Relaxed crystal structures

CaAlO2 (Imma), relaxed in r2SCAN:
{"group": "Imma", "cell": {"a": 5.37, "b": 7.439, "c": 5.176}, "sites": [["Ca", "4a", 0, 0, 0], ["Al", "4e", 0, 0.25, 0.4696], ["O", "4b", 0, 0, 0.5], ["O", "4c", 0.25, 0.25, 0.25]]}

CaAlO2 (Pbam), relaxed in r2SCAN:
{"group": "Pbam", "cell": {"a": 6.64, "b": 10.117, "c": 3.141}, "sites": [["Ca", "4h", 0.501, 0.2444, 0.5], ["Al", "4g", 0.2014, 0.0076, 0], ["O", "4g", 0.2655, 0.1789, 0], ["O", "4h", 0.2873, 0.9357, 0.5]]}

CaAlO2 (P21/c), relaxed in r2SCAN:
{"group": "P2_1/c", "cell": {"a": 7.674, "b": 6.191, "c": 5.525, "beta": 109.23}, "sites": [["Ca", "4e", 0.3554, 0.9581, 0.7067], ["Al", "4e", 0.1673, 0.0842, 0.0929], ["O", "4e", 0.2269, 0.2226, 0.3907], ["O", "4e", 0.3547, 0.8999, 0.1348]]}

CaAlO2 (Pc), relaxed in r2SCAN:
{"group": "Pc", "cell": {"a": 36.76, "b": 5.298, "c": 5.178, "beta": 89.98}, "sites": [["Al", "2a", 0, 0.7497, 0], ["O", "2a", 0.9978, 1.0017, 0.2487], ["O", "2a", 0.0031, 0.5002, 0.7501], ["Ca", "2a", 0.044, 0.7719, 0.4936], ["O", "2a", 0.0569, 0.7981, 0.0126], ["Al", "2a", 0.1004, 0.6763, 0.9487], ["O", "2a", 0.1002, 0.6217, 0.6077], ["O", "2a", 0.1433, 0.802, 0.0145], ["Ca", "2a", 0.1574, 0.7716, 0.4962], ["Al", "2a", 0.2004, 0.7496, 0.002], ["O", "2a", 0.2034, 1.0003, 0.2516], ["O", "2a", 0.1962, 0.4997, 0.7525], ["Ca", "2a", 0.2427, 0.7293, 0.5077], ["O", "2a", 0.2558, 0.6991, 0.9905], ["Al", "2a", 0.2992, 0.8231, 0.0533], ["O", "2a", 0.299, 0.8795, 0.3937], ["O", "2a", 0.3421, 0.6975, 0.9875], ["Ca", "2a", 0.3561, 0.7287, 0.5057], ["Al", "2a", 0.3992, 0.7503, -0.0003], ["O", "2a", 0.395, 1.0003, 0.2493], ["O", "2a", 0.4022, 0.4997, 0.7501], ["Ca", "2a", 0.4415, 0.771, 0.4937], ["O", "2a", 0.4546, 0.8004, 0.011], ["Al", "2a", 0.498, 0.6762, 0.9477], ["O", "2a", 0.4978, 0.6216, 0.6068], ["O", "2a", 0.541, 0.7999, 0.0143], ["Ca", "2a", 0.555, 0.7719, 0.4948], ["Al", "2a", 0.5988, 0.7494, 0.0009], ["O", "2a", 0.6005, 1.0017, 0.2496], ["O", "2a", 0.5951, 0.5003, 0.7509], ["Ca", "2a", 0.6408, 0.7395, 0.5008], ["O", "2a", 0.6525, 0.7252, 1.0017], ["Ca", "2a", 0.7093, 0.7529, 0.001], ["O", "2a", 0.7157, 0.7626, 0.5011], ["Al", "2a", 0.7642, 0.7541, 0.5009], ["Al", "2a", 0.8351, -0.2205, 0.5007], ["Al", "2a", 0.799, 0.2684, 0.5008], ["Ca", "2a", 0.8865, 0.7397, 0.0005], ["O", "2a", 0.9447, 0.7238, 1.0012], ["Ca", "2a", 0.9589, 0.7391, 0.4999]]}

CaAlO2 (P21/c), relaxed in r2SCAN:
{"group": "P2_1/c", "cell": {"a": 36.535, "b": 5.357, "c": 5.172, "beta": 89.69}, "sites": [["Al", "2a", 0, 0, 0], ["O", "4e", 0.9962, 0.2504, 0.2496], ["Ca", "4e", 0.0427, 0.0231, 0.4924], ["O", "4e", 0.0562, 0.0537, 0.0097], ["Al", "4e", 0.0994, 0.9262, 0.9444], ["O", "4e", 0.0994, 0.8677, 0.6041], ["O", "4e", 0.1425, 0.0537, 0.0064], ["Ca", "4e", 0.1561, 0.0231, 0.4879], ["Al", "4e", 0.1987, -0.0004, -0.0077], ["O", "4e", 0.2026, 0.2506, 0.2415], ["O", "4e", 0.1949, 0.7498, 0.7428], ["Ca", "4e", 0.2416, 0.9786, 0.4956], ["O", "4e", 0.2549, 0.9459, 0.9802], ["Al", "4e", 0.2985, 0.0675, 0.0376], ["O", "4e", 0.2985, 0.1393, 0.3744], ["O", "4e", 0.3437, 0.9516, 0.9809], ["Ca", "4e", 0.3518, 0.9711, 0.5175], ["Ca", "4e", 0.4173, -0.0093, 0.0031], ["O", "4e", 0.4124, -0.0195, 0.5024], ["Al", "4e", 0.4645, 0.009, 0.5018], ["Al", "2b", 0.5, 0, 0]]}

CaAlO2 (P1), relaxed in r2SCAN:
{"group": "P1", "cell": {"a": 34.849, "b": 5.364, "c": 5.213, "alpha": 89.99, "beta": 89.21, "gamma": 90.06}, "sites": [["Al", "1a", 0, 0.75, 0], ["Al", "1a", -0.0023, 0.2506, 0.4963], ["O", "1a", 0.9961, 0.0006, 0.2457], ["O", "1a", 0.9955, -0.0043, 0.7483], ["O", "1a", 0.0018, 0.5014, 0.7501], ["O", "1a", 0.0026, 0.5011, 0.2472], ["Ca", "1a", 0.0436, 0.7748, 0.4896], ["Ca", "1a", 0.0436, 0.2276, 0.9866], ["O", "1a", 0.0579, 0.8024, 0.0038], ["O", "1a", 0.0579, 0.198, 0.5084], ["Al", "1a", 0.1031, 0.6759, 0.9369], ["Al", "1a", 0.103, 0.3252, 0.4377], ["O", "1a", 0.1032, 0.6178, 0.5989], ["O", "1a", 0.103, 0.384, 0.0994], ["O", "1a", 0.1482, 0.8053, -0.0031], ["O", "1a", 0.1483, 0.1972, 0.4963], ["Ca", "1a", 0.1623, 0.7747, 0.4767], ["Ca", "1a", 0.1623, 0.2278, 0.9771], ["Al", "1a", 0.2068, 0.7515, -0.0208], ["Al", "1a", 0.2067, 0.2516, 0.4792], ["O", "1a", 0.2109, 0.0019, 0.2283], ["O", "1a", 0.2109, 0.0013, 0.7284], ["O", "1a", 0.2027, 0.5012, 0.7301], ["O", "1a", 0.2028, 0.5019, 0.23], ["Ca", "1a", 0.2513, 0.7286, 0.4815], ["Ca", "1a", 0.2513, 0.2751, -0.0185], ["O", "1a", 0.2655, 0.6972, 0.9617], ["O", "1a", 0.2655, 0.3067, 0.4618], ["Al", "1a", 0.3106, 0.8261, 0.0212], ["Al", "1a", 0.3106, 0.1782, 0.5212], ["O", "1a", 0.3106, 0.8864, 0.3588], ["O", "1a", 0.3106, 0.118, 0.8588], ["O", "1a", 0.3558, 0.6979, 0.954], ["O", "1a", 0.3558, 0.3069, 0.4538], ["Ca", "1a", 0.3698, 0.7294, 0.4709], ["Ca", "1a", 0.3698, 0.2758, -0.0291], ["Al", "1a", 0.4143, 0.7527, -0.0395], ["Al", "1a", 0.4142, 0.253, 0.4604], ["O", "1a", 0.4103, 0.0032, 0.2104], ["O", "1a", 0.4102, 0.0025, 0.7102], ["O", "1a", 0.4184, 0.5024, 0.7104], ["O", "1a", 0.4185, 0.503, 0.2106], ["Ca", "1a", 0.4588, 0.7767, 0.4503], ["Ca", "1a", 0.4588, 0.2297, 0.9496], ["O", "1a", 0.4728, 0.8071, -0.0335], ["O", "1a", 0.4732, 0.1986, 0.4678], ["Al", "1a", 0.5181, 0.6799, 0.8998], ["Al", "1a", 0.5181, 0.329, 0.3985], ["O", "1a", 0.5183, 0.6206, 0.5614], ["O", "1a", 0.5181, 0.3869, 0.0606], ["O", "1a", 0.563, 0.8084, -0.0367], ["O", "1a", 0.5636, 0.2038, 0.4553], ["Ca", "1a", 0.5775, 0.7773, 0.4366], ["Ca", "1a", 0.5773, 0.2298, 0.9396], ["Al", "1a", 0.6239, 0.7545, -0.0594], ["Al", "1a", 0.6212, 0.2555, 0.4401], ["O", "1a", 0.6261, 0.0082, 0.1892], ["O", "1a", 0.625, 0.0033, 0.6879], ["O", "1a", 0.6185, 0.5051, 0.6906], ["O", "1a", 0.6196, 0.5046, 0.1915], ["Ca", "1a", 0.6674, 0.7445, 0.4404], ["Ca", "1a", 0.6666, 0.2698, -0.0721], ["O", "1a", 0.6799, 0.7233, -0.0702], ["O", "1a", 0.6795, 0.2883, 0.451], ["Al", "1a", 0.7287, 0.2539, 0.3872], ["Ca", "1a", 0.7418, 0.749, -0.0574], ["Al", "1a", 0.7888, -0.0098, 0.4313], ["Al", "1a", 0.7898, 0.5048, 0.4288], ["Ca", "1a", 0.8189, 0.2458, -0.0661], ["Al", "1a", 0.8883, 0.7442, 0.0446], ["Al", "1a", 0.8499, 0.7482, 0.5963], ["Ca", "1a", 0.8829, 0.2496, 0.4603], ["O", "1a", 0.9392, 0.7178, 0.0151], ["O", "1a", 0.9429, 0.2799, 0.5009], ["Ca", "1a", 0.9538, 0.7358, 0.5043], ["Ca", "1a", 0.9541, 0.2617, -0.005]]}

CaAlO2 (I41/a), relaxed in r2SCAN:
{"group": "I4_1/a", "origin": 1, "cell": {"a": 14.197, "c": 5.704}, "sites": [["Ca", "16f", 0.1636, 0.0822, 0.4832], ["Al", "16f", 0.1569, 0.978, 0.0237], ["O", "16f", 0.0972, 0.0811, 0.1285], ["O", "16f", 0.181, 0.9267, 0.3027]]}

CaAlO2 (P-1), relaxed in r2SCAN:
{"group": "P-1", "cell": {"a": 26.348, "b": 5.349, "c": 5.2, "alpha": 90.1, "beta": 89.31, "gamma": 83.81}, "sites": [["Al", "1a", 0, 0, 0], ["Al", "1g", 0, 0.5, 0.5], ["O", "2i", 0.9946, 0.253, 0.2496], ["O", "2i", 0.9948, 0.2522, 0.7501], ["Ca", "2i", 0.0594, 0.9913, 0.4898], ["Ca", "2i", 0.0594, 0.4455, 0.9905], ["O", "2i", 0.0786, 0.0122, 0.0081], ["O", "2i", 0.0779, 0.4056, 0.506], ["Al", "2i", 0.1385, 0.851, 0.9392], ["Al", "2i", 0.1383, 0.4993, 0.4401], ["O", "2i", 0.1383, 0.7938, 0.6004], ["O", "2i", 0.1386, 0.5581, 0.101], ["O", "2i", 0.1992, 0.9434, 0.9968], ["O", "2i", 0.198, 0.3388, 0.5044], ["Ca", "2i", 0.2173, 0.9077, 0.4808], ["Ca", "2i", 0.2177, 0.3609, 0.978], ["Al", "2i", 0.2759, 0.8512, 0.9817], ["Al", "2i", 0.2798, 0.3507, 0.4824], ["O", "2i", 0.2814, 0.1007, 0.23], ["O", "2i", 0.2825, 0.0959, 0.7308], ["O", "2i", 0.2722, 0.6035, 0.2326], ["O", "2i", 0.2734, 0.6037, 0.7324], ["Ca", "2i", 0.3363, 0.805, 0.471], ["Ca", "2i", 0.3377, 0.3315, 0.9826], ["O", "2i", 0.3532, 0.7717, 0.9895], ["O", "2i", 0.3549, 0.3461, 0.473], ["Al", "2i", 0.418, 0.7958, 0.9356], ["Ca", "2i", 0.4374, 0.2723, 0.4975], ["Al", "1d", 0.5, 0, 0], ["Al", "1e", 0.5, 0.5, 0]]}

CaAlO2 (P21/c), relaxed in r2SCAN:
{"group": "P2_1/c", "cell": {"a": 39.123, "b": 5.242, "c": 5.18, "beta": 90.44}, "sites": [["Al", "2a", 0, 0, 0], ["O", "4e", 0.9968, 0.2502, 0.2494], ["Ca", "4e", 0.0403, 0.0192, 0.4967], ["O", "4e", 0.0531, 0.0491, 0.0147], ["Al", "4e", 0.0939, 0.9269, 0.952], ["O", "4e", 0.094, 0.8742, 0.6109], ["O", "4e", 0.1348, 0.0479, 0.0198], ["Ca", "4e", 0.1477, 0.0192, 0.5026], ["Al", "4e", 0.188, -0.0018, 0.0106], ["O", "4e", 0.1908, 0.2513, 0.2597], ["O", "4e", 0.1852, 0.7506, 0.7601], ["Ca", "4e", 0.2292, 0.9959, 0.5131], ["O", "4e", 0.2386, 0.969, 1.0142], ["Al", "4e", 0.2829, -0.0064, 0.0168], ["O", "4e", 0.2936, 0.2503, 0.2675], ["O", "4e", 0.2981, 0.7496, 0.7671], ["Ca", "4e", 0.3272, 0.0111, 0.5213], ["O", "4e", 0.3843, 0.0605, -0.3904], ["Ca", "4e", 0.4035, 0.0459, 0.0081], ["Al", "4e", 0.4662, -0.0554, 0.4983], ["Al", "2b", 0.5, 0, 0]]}

Ca4YAl5O10 (P21/c), no spin, relaxed in r2SCAN:
{"group": "P2_1/c", "cell": {"a": 36.6, "b": 5.295, "c": 5.218, "beta": 89.79}, "sites": [["Al", "2a", 0, 0, 0], ["O", "4e", 0.9962, 0.25, 0.2499], ["Ca", "4e", 0.0427, 0.0202, 0.4928], ["O", "4e", 0.0561, 0.0535, 0.0102], ["Al", "4e", 0.0994, 0.9288, 0.9461], ["O", "4e", 0.0995, 0.866, 0.6096], ["O", "4e", 0.1424, 0.0601, 0.0069], ["Ca", "4e", 0.1559, 0.0205, 0.4913], ["Al", "4e", 0.1977, -0.0081, -0.0079], ["O", "4e", 0.2044, 0.2568, 0.2369], ["O", "4e", 0.1921, 0.7455, 0.749], ["Y", "4e", 0.248, 0.9999, 0.4683], ["O", "4e", 0.2483, 0.9322, 1.0065], ["Al", "4e", 0.2989, -0.008, -0.0044], ["O", "4e", 0.2922, 0.2768, 0.2182], ["O", "4e", 0.3037, 0.7193, 0.7758], ["Ca", "4e", 0.3408, 0.0151, 0.5154], ["O", "4e", 0.3538, 0.0419, -0.0154], ["Ca", "4e", 0.4122, 0.0072, 0.0025], ["Al", "4e", 0.4641, -0.0071, 0.5012], ["Al", "2b", 0.5, 0, 0]]}

CaAlO2 (P21/c), relaxed in r2SCAN:
{"group": "P2_1/c", "cell": {"a": 21.603, "b": 5.341, "c": 5.239, "beta": 89.93}, "sites": [["Ca", "4e", 0.0718, 0.0231, 0.493], ["Ca", "4e", 0.2649, 0.0205, 0.4959], ["Ca", "4e", 0.4136, 0.0019, 0.5002], ["Al", "2a", 0, 0, 0], ["Al", "2b", 0.5, 0, 0], ["Al", "4e", 0.1672, 0.576, 0.447], ["Al", "4e", 0.3311, 0.5002, 0.5003], ["O", "4e", 0.0065, 0.7503, 0.2504], ["O", "4e", 0.0946, 0.0532, 0.0118], ["O", "4e", 0.1675, 0.6316, 0.1101], ["O", "4e", 0.2404, 0.0485, 0.0121], ["O", "4e", 0.3309, 0.75, 0.7506], ["O", "4e", 0.3389, 0.2481, 0.7489]]}
